Relaxed structures: Im-3m Ta(100) on Pmc21 AlGaN2(010) [wurtzite (10-10)]

3 cells of Ta(100) on 2 of AlGaN2(010), with [001] along [100]; the film is strained by +3.0% and −4.6% in the plane and +1.5% along its normal. The learned potential PET-MAD placed the film on the substrate, for up to three pairs of terminations. DFT then relaxed up to 6 Å on each side of the interface, with the rest of the substrate held and the rest of the film rigid, and the same atoms of each slab alone.

The interface (Al16Ga16N32Ta21), relaxed in r2SCAN+rVV10:
85
Lattice="3.1415 0 0 0 10.1755 0 0 0 44.8" pbc="T T F"
N 0 1.965 6.652
N 0 7.053 6.652
Ga 3.141 0.17 6.865
Ga 3.141 5.258 6.865
Al 1.572 2.531 7.414
Al 1.572 7.619 7.414
N 1.571 4.422 7.52
N 1.571 9.51 7.52
Al 1.571 0.012 9.34
N 1.57 1.895 9.256
Al 1.571 5.1 9.34
N 1.57 6.983 9.256
Ga 3.141 2.53 10.183
N 3.141 4.499 10.165
Ga 3.141 7.618 10.183
N 3.141 9.587 10.165
Ga 0 0.002 12.023
Ga 0 5.09 12.023
N 0 1.963 12.052
N 0 7.051 12.052
Al 1.571 2.544 12.924
Al 1.571 7.632 12.924
N 1.571 4.433 12.961
N 1.571 9.52 12.961
Al 1.571 0 14.727
N 1.571 1.889 14.689
Al 1.571 5.088 14.727
N 1.571 6.976 14.689
Ga 0 2.546 15.628
N 0 4.507 15.599
Ga 0 7.634 15.628
N 0 9.595 15.599
Ga 0 0.002 17.458
N 0 1.963 17.487
Ga 0 5.09 17.458
N 0 7.051 17.487
Al 1.571 2.544 18.359
N 1.571 4.433 18.397
Al 1.571 7.632 18.359
N 1.571 9.52 18.397
N 1.571 1.889 20.124
N 1.571 6.976 20.124
Al 1.571 0 20.162
Al 1.571 5.088 20.162
N 0 4.507 21.034
N 0 9.595 21.034
Ga 0 2.546 21.063
Ga 0 7.634 21.063
Ga 3.141 0.015 22.869
N 0.011 1.97 22.934
Ga 3.138 5.086 22.895
N 3.134 7.04 22.908
Al 1.584 2.558 23.831
N 1.567 4.443 23.843
Al 1.562 7.614 23.78
N 1.569 9.503 23.78
N 1.549 6.984 25.545
Al 1.57 10.173 25.498
N 1.62 1.859 25.58
Al 1.55 5.087 25.612
N 3.136 4.395 26.528
N 3.139 9.693 26.509
Ga 3.122 7.666 26.581
Ga 0.08 2.307 26.695
Ta 1.703 0.085 28.273
Ta 1.91 4.167 28.267
Ta 1.557 6.953 28.718
Ta 0.068 2.09 29.744
Ta 0.06 8.834 30.126
Ta 0.096 5.392 30.28
Ta 1.643 0.416 31.661
Ta 1.676 3.667 31.741
Ta 1.627 7.192 31.828
Ta 0.078 2.075 33.429
Ta 0.078 5.467 33.429
Ta 0.078 8.859 33.429
Ta 1.648 0.379 35.118
Ta 1.648 3.77 35.118
Ta 1.648 7.162 35.118
Ta 0.075 2.074 36.806
Ta 0.075 5.466 36.806
Ta 0.075 8.857 36.806
Ta 1.644 0.379 38.283
Ta 1.644 3.771 38.283
Ta 1.644 7.163 38.283

The strained slab of Im-3m Ta(100) alone (Ta21), relaxed in r2SCAN+rVV10:
21
Lattice="3.1415 0 0 0 10.1755 0 0 0 23.04" pbc="T T F"
Ta 1.608 0.266 6.673
Ta 1.608 3.653 6.673
Ta 1.608 7.047 6.674
Ta 0.038 1.958 8.162
Ta 0.038 5.35 8.159
Ta 0.038 8.742 8.159
Ta 1.61 0.262 9.835
Ta 1.61 3.655 9.835
Ta 1.61 7.046 9.834
Ta 0.04 1.958 11.518
Ta 0.04 5.35 11.518
Ta 0.04 8.742 11.518
Ta 1.61 0.261 13.207
Ta 1.61 3.653 13.207
Ta 1.61 7.045 13.207
Ta 0.037 1.957 14.895
Ta 0.037 5.349 14.895
Ta 0.037 8.74 14.895
Ta 1.606 0.262 16.372
Ta 1.606 3.654 16.372
Ta 1.606 7.046 16.372
